Relaxed crystal structures

Pb2Ti3O8 (C2/m), relaxed in HSE06+D3:
{"group": "C2/m", "cell": {"a": 12.156, "b": 5.959, "c": 5.097, "beta": 109.71}, "sites": [["Pb", "4i", 0.2934, 0, 0.8367], ["Ti", "2a", 0, 0, 0], ["Ti", "4h", 0, 0.2591, 0.5], ["O", "4i", 0.0872, 0, 0.3972], ["O", "4i", 0.4025, 0, 0.5361], ["O", "8j", 0.0902, 0.2272, 0.8906]]}

Pb7HgTi12O32 (Cm), relaxed in HSE06+D3:
{"group": "Cm", "cell": {"a": 10.193, "b": 11.949, "c": 11.968, "beta": 110.14}, "sites": [["Pb", "2a", 0, 0, 0], ["Pb", "2a", 0.1644, 0, 0.4163], ["Pb", "2a", 0.4994, 0, 0.9985], ["Pb", "4b", 0.1611, 0.2472, 0.9108], ["Pb", "4b", 0.4972, 0.2474, 0.4892], ["Hg", "2a", 0.6709, 0, 0.4241], ["Ti", "2a", 0.0784, 0, 0.6964], ["Ti", "2a", 0.5813, 0, 0.7028], ["Ti", "4b", 0.0813, 0.254, 0.2103], ["Ti", "4b", 0.3282, 0.3688, 0.6994], ["Ti", "4b", 0.3295, 0.1296, 0.7014], ["Ti", "4b", 0.3301, 0.1195, 0.2067], ["Ti", "4b", 0.3318, 0.3804, 0.209], ["O", "2a", 0.2764, 0, 0.79], ["O", "2a", 0.3149, 0, 0.3056], ["O", "2a", 0.3483, 0, 0.1072], ["O", "2a", 0.3807, 0, 0.6144], ["O", "2a", 0.779, 0, 0.7895], ["O", "2a", 0.8151, 0, 0.3071], ["O", "2a", 0.8504, 0, 0.1093], ["O", "2a", 0.8733, 0, 0.6028], ["O", "4b", 0.0223, 0.1129, 0.7869], ["O", "4b", 0.0263, 0.1388, 0.2997], ["O", "4b", 0.0277, 0.3853, 0.792], ["O", "4b", 0.0313, 0.3654, 0.3042], ["O", "4b", 0.135, 0.1122, 0.6078], ["O", "4b", 0.1348, 0.391, 0.6043], ["O", "4b", 0.1359, 0.1362, 0.1183], ["O", "4b", 0.1362, 0.3633, 0.1153], ["O", "4b", 0.2814, 0.2503, 0.296], ["O", "4b", 0.3104, 0.2505, 0.8], ["O", "4b", 0.3442, 0.2481, 0.6022], ["O", "4b", 0.3835, 0.247, 0.1196]]}

Pb7BeTi12O32 (Cm), relaxed in HSE06+D3:
{"group": "Cm", "cell": {"a": 10.157, "b": 11.833, "c": 12.109, "beta": 109.29}, "sites": [["Pb", "2a", 0, 0, 0], ["Pb", "2a", 0.1683, 0, 0.4238], ["Pb", "2a", 0.4985, 0, 0.9932], ["Pb", "4b", 0.0075, 0.2585, 0.5006], ["Pb", "4b", 0.1674, 0.2479, 0.9144], ["Be", "2a", 0.6199, 0, 0.3032], ["Ti", "2a", 0.0832, 0, 0.7066], ["Ti", "2a", 0.5897, 0, 0.7145], ["Ti", "4b", 0.083, 0.2504, 0.2134], ["Ti", "4b", 0.3285, 0.1186, 0.2069], ["Ti", "4b", 0.3285, 0.378, 0.2114], ["Ti", "4b", 0.3351, 0.1301, 0.7094], ["Ti", "4b", 0.3348, 0.3712, 0.7048], ["O", "2a", 0.2822, 0, 0.7965], ["O", "2a", 0.3126, 0, 0.3057], ["O", "2a", 0.3399, 0, 0.1049], ["O", "2a", 0.3899, 0, 0.6239], ["O", "2a", 0.776, 0, 0.2996], ["O", "2a", 0.7865, 0, 0.8002], ["O", "2a", 0.8597, 0, 0.1219], ["O", "2a", 0.8859, 0, 0.6215], ["O", "4b", 0.024, 0.1406, 0.3068], ["O", "4b", 0.0304, 0.3873, 0.8065], ["O", "4b", 0.0315, 0.1136, 0.7984], ["O", "4b", 0.0391, 0.3846, 0.2917], ["O", "4b", 0.1349, 0.1357, 0.1222], ["O", "4b", 0.1404, 0.1144, 0.6154], ["O", "4b", 0.1399, 0.3595, 0.1151], ["O", "4b", 0.1416, 0.3852, 0.6264], ["O", "4b", 0.2807, 0.2463, 0.2988], ["O", "4b", 0.3178, 0.2499, 0.8066], ["O", "4b", 0.3564, 0.2488, 0.6111], ["O", "4b", 0.3856, 0.2486, 0.1271]]}

Pb7MgTi12O32 (Cm), relaxed in HSE06+D3:
{"group": "Cm", "cell": {"a": 10.188, "b": 11.916, "c": 11.952, "beta": 109.76}, "sites": [["Pb", "2a", 0, 0, 0], ["Pb", "2a", 0.1689, 0, 0.4235], ["Pb", "2a", 0.5025, 0, 0.9987], ["Pb", "4b", 0.0024, 0.2528, 0.4936], ["Pb", "4b", 0.1643, 0.2484, 0.9113], ["Mg", "2a", 0.6489, 0, 0.3748], ["Ti", "2a", 0.0822, 0, 0.7023], ["Ti", "2a", 0.5843, 0, 0.7025], ["Ti", "4b", 0.0828, 0.2516, 0.2137], ["Ti", "4b", 0.3313, 0.1196, 0.2092], ["Ti", "4b", 0.331, 0.3712, 0.6982], ["Ti", "4b", 0.3317, 0.3796, 0.2122], ["Ti", "4b", 0.3336, 0.1304, 0.7058], ["O", "2a", 0.2818, 0, 0.7943], ["O", "2a", 0.3192, 0, 0.3094], ["O", "2a", 0.3514, 0, 0.1099], ["O", "2a", 0.3851, 0, 0.6164], ["O", "2a", 0.7818, 0, 0.7916], ["O", "2a", 0.8039, 0, 0.3103], ["O", "2a", 0.8522, 0, 0.1149], ["O", "2a", 0.8815, 0, 0.6097], ["O", "4b", 0.0257, 0.1379, 0.3038], ["O", "4b", 0.0272, 0.1134, 0.7924], ["O", "4b", 0.0305, 0.3856, 0.7951], ["O", "4b", 0.0362, 0.3681, 0.3067], ["O", "4b", 0.1383, 0.1347, 0.1221], ["O", "4b", 0.1377, 0.362, 0.1188], ["O", "4b", 0.139, 0.3902, 0.6077], ["O", "4b", 0.1397, 0.1122, 0.6116], ["O", "4b", 0.2823, 0.2488, 0.2999], ["O", "4b", 0.3139, 0.2512, 0.8022], ["O", "4b", 0.349, 0.2484, 0.6044], ["O", "4b", 0.3855, 0.2482, 0.1243]]}

Pb7Ti12SnO32 (Cm), relaxed in HSE06+D3:
{"group": "Cm", "cell": {"a": 10.183, "b": 11.881, "c": 12.239, "beta": 109.62}, "sites": [["Pb", "2a", 0, 0, 0], ["Pb", "2a", 0.1655, 0, 0.4159], ["Pb", "2a", 0.5009, 0, 0.0007], ["Pb", "4b", 0.0037, 0.2523, 0.5069], ["Pb", "4b", 0.1655, 0.2497, 0.9152], ["Ti", "2a", 0.0825, 0, 0.711], ["Ti", "2a", 0.5848, 0, 0.7138], ["Ti", "4b", 0.0842, 0.2486, 0.2088], ["Ti", "4b", 0.3319, 0.1199, 0.2073], ["Ti", "4b", 0.3322, 0.3786, 0.208], ["Ti", "4b", 0.3334, 0.1295, 0.7117], ["Ti", "4b", 0.3328, 0.3709, 0.7097], ["Sn", "2a", 0.6568, 0, 0.3969], ["O", "2a", 0.2814, 0, 0.7979], ["O", "2a", 0.3143, 0, 0.3049], ["O", "2a", 0.3474, 0, 0.1093], ["O", "2a", 0.3861, 0, 0.6257], ["O", "2a", 0.7833, 0, 0.7998], ["O", "2a", 0.8054, 0, 0.3042], ["O", "2a", 0.8537, 0, 0.1141], ["O", "2a", 0.8849, 0, 0.6264], ["O", "4b", 0.0281, 0.1371, 0.3001], ["O", "4b", 0.028, 0.3872, 0.8046], ["O", "4b", 0.0296, 0.1136, 0.8017], ["O", "4b", 0.0315, 0.3699, 0.2947], ["O", "4b", 0.1369, 0.136, 0.1189], ["O", "4b", 0.1376, 0.1142, 0.6208], ["O", "4b", 0.1378, 0.384, 0.6276], ["O", "4b", 0.1389, 0.3623, 0.1178], ["O", "4b", 0.2818, 0.2485, 0.2954], ["O", "4b", 0.3162, 0.2497, 0.8083], ["O", "4b", 0.3532, 0.2497, 0.6144], ["O", "4b", 0.3851, 0.2501, 0.1234]]}

Pb7CdTi12O32 (Cm), relaxed in HSE06+D3:
{"group": "Cm", "cell": {"a": 10.19, "b": 11.948, "c": 11.894, "beta": 109.75}, "sites": [["Pb", "2a", 0, 0, 0], ["Pb", "2a", 0.1661, 0, 0.4167], ["Pb", "2a", 0.5022, 0, 0.9981], ["Pb", "4b", 0.0001, 0.2517, 0.4872], ["Pb", "4b", 0.1633, 0.2482, 0.91], ["Cd", "2a", 0.6654, 0, 0.4237], ["Ti", "2a", 0.0819, 0, 0.6966], ["Ti", "2a", 0.5824, 0, 0.6973], ["Ti", "4b", 0.0803, 0.2531, 0.2102], ["Ti", "4b", 0.3298, 0.3807, 0.2105], ["Ti", "4b", 0.3311, 0.1197, 0.2063], ["Ti", "4b", 0.3319, 0.3698, 0.6967], ["Ti", "4b", 0.3325, 0.13, 0.7002], ["O", "2a", 0.2811, 0, 0.7897], ["O", "2a", 0.3173, 0, 0.3061], ["O", "2a", 0.3507, 0, 0.1064], ["O", "2a", 0.3836, 0, 0.6107], ["O", "2a", 0.7799, 0, 0.7857], ["O", "2a", 0.808, 0, 0.3083], ["O", "2a", 0.8494, 0, 0.1105], ["O", "2a", 0.8805, 0, 0.6024], ["O", "4b", 0.0242, 0.1377, 0.2997], ["O", "4b", 0.0253, 0.1132, 0.787], ["O", "4b", 0.0313, 0.3846, 0.7871], ["O", "4b", 0.032, 0.3651, 0.3043], ["O", "4b", 0.136, 0.3622, 0.1146], ["O", "4b", 0.1372, 0.1351, 0.1181], ["O", "4b", 0.1394, 0.1121, 0.6073], ["O", "4b", 0.1396, 0.3929, 0.5961], ["O", "4b", 0.2806, 0.2496, 0.2967], ["O", "4b", 0.3128, 0.2511, 0.7985], ["O", "4b", 0.3473, 0.2484, 0.6001], ["O", "4b", 0.3838, 0.2475, 0.1193]]}

CaPb7Ti12O32 (Cm), relaxed in HSE06+D3:
{"group": "Cm", "cell": {"a": 10.187, "b": 11.951, "c": 11.925, "beta": 109.75}, "sites": [["Ca", "2a", 0, 0, 0], ["Pb", "2a", 0.165, 0, 0.43], ["Pb", "2a", 0.501, 0, 0.0128], ["Pb", "2a", 0.6655, 0, 0.4273], ["Pb", "4b", 0.0035, 0.2513, 0.5169], ["Pb", "4b", 0.1673, 0.2499, 0.9396], ["Ti", "2a", 0.0848, 0, 0.7311], ["Ti", "2a", 0.5853, 0, 0.7307], ["Ti", "4b", 0.0868, 0.2475, 0.219], ["Ti", "4b", 0.3341, 0.1201, 0.2213], ["Ti", "4b", 0.3341, 0.1299, 0.7274], ["Ti", "4b", 0.3345, 0.3697, 0.7291], ["Ti", "4b", 0.3371, 0.381, 0.2189], ["O", "2a", 0.2835, 0, 0.8172], ["O", "2a", 0.315, 0, 0.3208], ["O", "2a", 0.348, 0, 0.1212], ["O", "2a", 0.3856, 0, 0.6385], ["O", "2a", 0.7857, 0, 0.8242], ["O", "2a", 0.818, 0, 0.3192], ["O", "2a", 0.8584, 0, 0.1217], ["O", "2a", 0.8871, 0, 0.6422], ["O", "4b", 0.0278, 0.1079, 0.8306], ["O", "4b", 0.0278, 0.3878, 0.8199], ["O", "4b", 0.029, 0.365, 0.3103], ["O", "4b", 0.0311, 0.138, 0.3143], ["O", "4b", 0.1362, 0.115, 0.6407], ["O", "4b", 0.1358, 0.1364, 0.1255], ["O", "4b", 0.1413, 0.3868, 0.64], ["O", "4b", 0.1424, 0.3629, 0.1294], ["O", "4b", 0.2833, 0.2482, 0.31], ["O", "4b", 0.3195, 0.249, 0.8272], ["O", "4b", 0.3536, 0.2508, 0.6289], ["O", "4b", 0.3861, 0.2501, 0.132]]}

Pb7ZnTi12O32 (Cm), relaxed in HSE06+D3:
{"group": "Cm", "cell": {"a": 10.198, "b": 11.905, "c": 12.067, "beta": 109.64}, "sites": [["Pb", "2a", 0, 0, 0], ["Pb", "2a", 0.1691, 0, 0.4273], ["Pb", "2a", 0.503, 0, 0], ["Pb", "4b", 0.0056, 0.2545, 0.5017], ["Pb", "4b", 0.1665, 0.2492, 0.9154], ["Zn", "2a", 0.6377, 0, 0.3378], ["Ti", "2a", 0.0843, 0, 0.7102], ["Ti", "2a", 0.5868, 0, 0.7123], ["Ti", "4b", 0.0859, 0.2485, 0.2149], ["Ti", "4b", 0.3324, 0.1197, 0.2124], ["Ti", "4b", 0.333, 0.3714, 0.7056], ["Ti", "4b", 0.3349, 0.1303, 0.7121], ["Ti", "4b", 0.3356, 0.3786, 0.214], ["O", "2a", 0.2829, 0, 0.8001], ["O", "2a", 0.3142, 0, 0.309], ["O", "2a", 0.354, 0, 0.1149], ["O", "2a", 0.3877, 0, 0.6246], ["O", "2a", 0.7845, 0, 0.8003], ["O", "2a", 0.8131, 0, 0.3144], ["O", "2a", 0.855, 0, 0.1182], ["O", "2a", 0.885, 0, 0.6225], ["O", "4b", 0.0294, 0.1374, 0.3065], ["O", "4b", 0.0305, 0.1135, 0.8011], ["O", "4b", 0.0303, 0.3868, 0.8047], ["O", "4b", 0.033, 0.3661, 0.3077], ["O", "4b", 0.139, 0.1365, 0.1228], ["O", "4b", 0.1399, 0.3652, 0.1265], ["O", "4b", 0.1403, 0.3865, 0.6233], ["O", "4b", 0.1405, 0.113, 0.6191], ["O", "4b", 0.2837, 0.2477, 0.3016], ["O", "4b", 0.3167, 0.2504, 0.8087], ["O", "4b", 0.3531, 0.2488, 0.6126], ["O", "4b", 0.3872, 0.2503, 0.1279]]}

SrPb7Ti12O32 (Cm), relaxed in HSE06+D3:
{"group": "Cm", "cell": {"a": 10.193, "b": 11.952, "c": 12.041, "beta": 109.72}, "sites": [["Sr", "2a", 0, 0, 0], ["Pb", "2a", 0.1679, 0, 0.4302], ["Pb", "2a", 0.5048, 0, 0.0175], ["Pb", "2a", 0.6666, 0, 0.4281], ["Pb", "4b", 0.0052, 0.2504, 0.5162], ["Pb", "4b", 0.1694, 0.251, 0.9362], ["Ti", "2a", 0.0869, 0, 0.7279], ["Ti", "2a", 0.5869, 0, 0.7283], ["Ti", "4b", 0.0885, 0.2486, 0.223], ["Ti", "4b", 0.3352, 0.1207, 0.2227], ["Ti", "4b", 0.3355, 0.3694, 0.725], ["Ti", "4b", 0.3365, 0.1294, 0.7271], ["Ti", "4b", 0.3377, 0.3809, 0.2225], ["O", "2a", 0.2856, 0, 0.8153], ["O", "2a", 0.3164, 0, 0.3209], ["O", "2a", 0.3522, 0, 0.1242], ["O", "2a", 0.3877, 0, 0.639], ["O", "2a", 0.7858, 0, 0.8185], ["O", "2a", 0.8203, 0, 0.3227], ["O", "2a", 0.8543, 0, 0.1255], ["O", "2a", 0.8887, 0, 0.6404], ["O", "4b", 0.0306, 0.1104, 0.8244], ["O", "4b", 0.0311, 0.3639, 0.3136], ["O", "4b", 0.0309, 0.387, 0.8176], ["O", "4b", 0.033, 0.1368, 0.3153], ["O", "4b", 0.1397, 0.1145, 0.639], ["O", "4b", 0.142, 0.1394, 0.1308], ["O", "4b", 0.1424, 0.3867, 0.6376], ["O", "4b", 0.1426, 0.3639, 0.1334], ["O", "4b", 0.2858, 0.2496, 0.3128], ["O", "4b", 0.32, 0.2499, 0.8249], ["O", "4b", 0.3552, 0.2501, 0.6282], ["O", "4b", 0.3883, 0.2508, 0.1354]]}

BaPb7Ti12O32 (Cm), relaxed in HSE06+D3:
{"group": "Cm", "cell": {"a": 10.202, "b": 11.943, "c": 12.212, "beta": 109.67}, "sites": [["Ba", "2a", 0, 0, 0], ["Pb", "2a", 0.1706, 0, 0.4293], ["Pb", "2a", 0.5091, 0, 0.0236], ["Pb", "2a", 0.6679, 0, 0.4281], ["Pb", "4b", 0.0061, 0.2494, 0.5131], ["Pb", "4b", 0.1703, 0.2518, 0.9277], ["Ti", "2a", 0.0892, 0, 0.7226], ["Ti", "2a", 0.5883, 0, 0.7228], ["Ti", "4b", 0.0895, 0.2491, 0.2271], ["Ti", "4b", 0.3362, 0.3692, 0.7184], ["Ti", "4b", 0.3366, 0.1215, 0.2244], ["Ti", "4b", 0.3374, 0.3806, 0.2257], ["Ti", "4b", 0.3385, 0.1289, 0.7244], ["O", "2a", 0.2873, 0, 0.811], ["O", "2a", 0.3179, 0, 0.3208], ["O", "2a", 0.3567, 0, 0.1277], ["O", "2a", 0.3895, 0, 0.6377], ["O", "2a", 0.7855, 0, 0.8095], ["O", "2a", 0.8224, 0, 0.3256], ["O", "2a", 0.8492, 0, 0.1292], ["O", "2a", 0.8902, 0, 0.6366], ["O", "4b", 0.0329, 0.113, 0.8153], ["O", "4b", 0.0329, 0.3624, 0.3176], ["O", "4b", 0.0343, 0.1354, 0.3162], ["O", "4b", 0.034, 0.3859, 0.8122], ["O", "4b", 0.1418, 0.3651, 0.1386], ["O", "4b", 0.1431, 0.1138, 0.6355], ["O", "4b", 0.1431, 0.3866, 0.6327], ["O", "4b", 0.1475, 0.1418, 0.137], ["O", "4b", 0.2879, 0.251, 0.3154], ["O", "4b", 0.32, 0.2509, 0.8199], ["O", "4b", 0.3561, 0.2493, 0.6255], ["O", "4b", 0.3904, 0.2516, 0.1396]]}
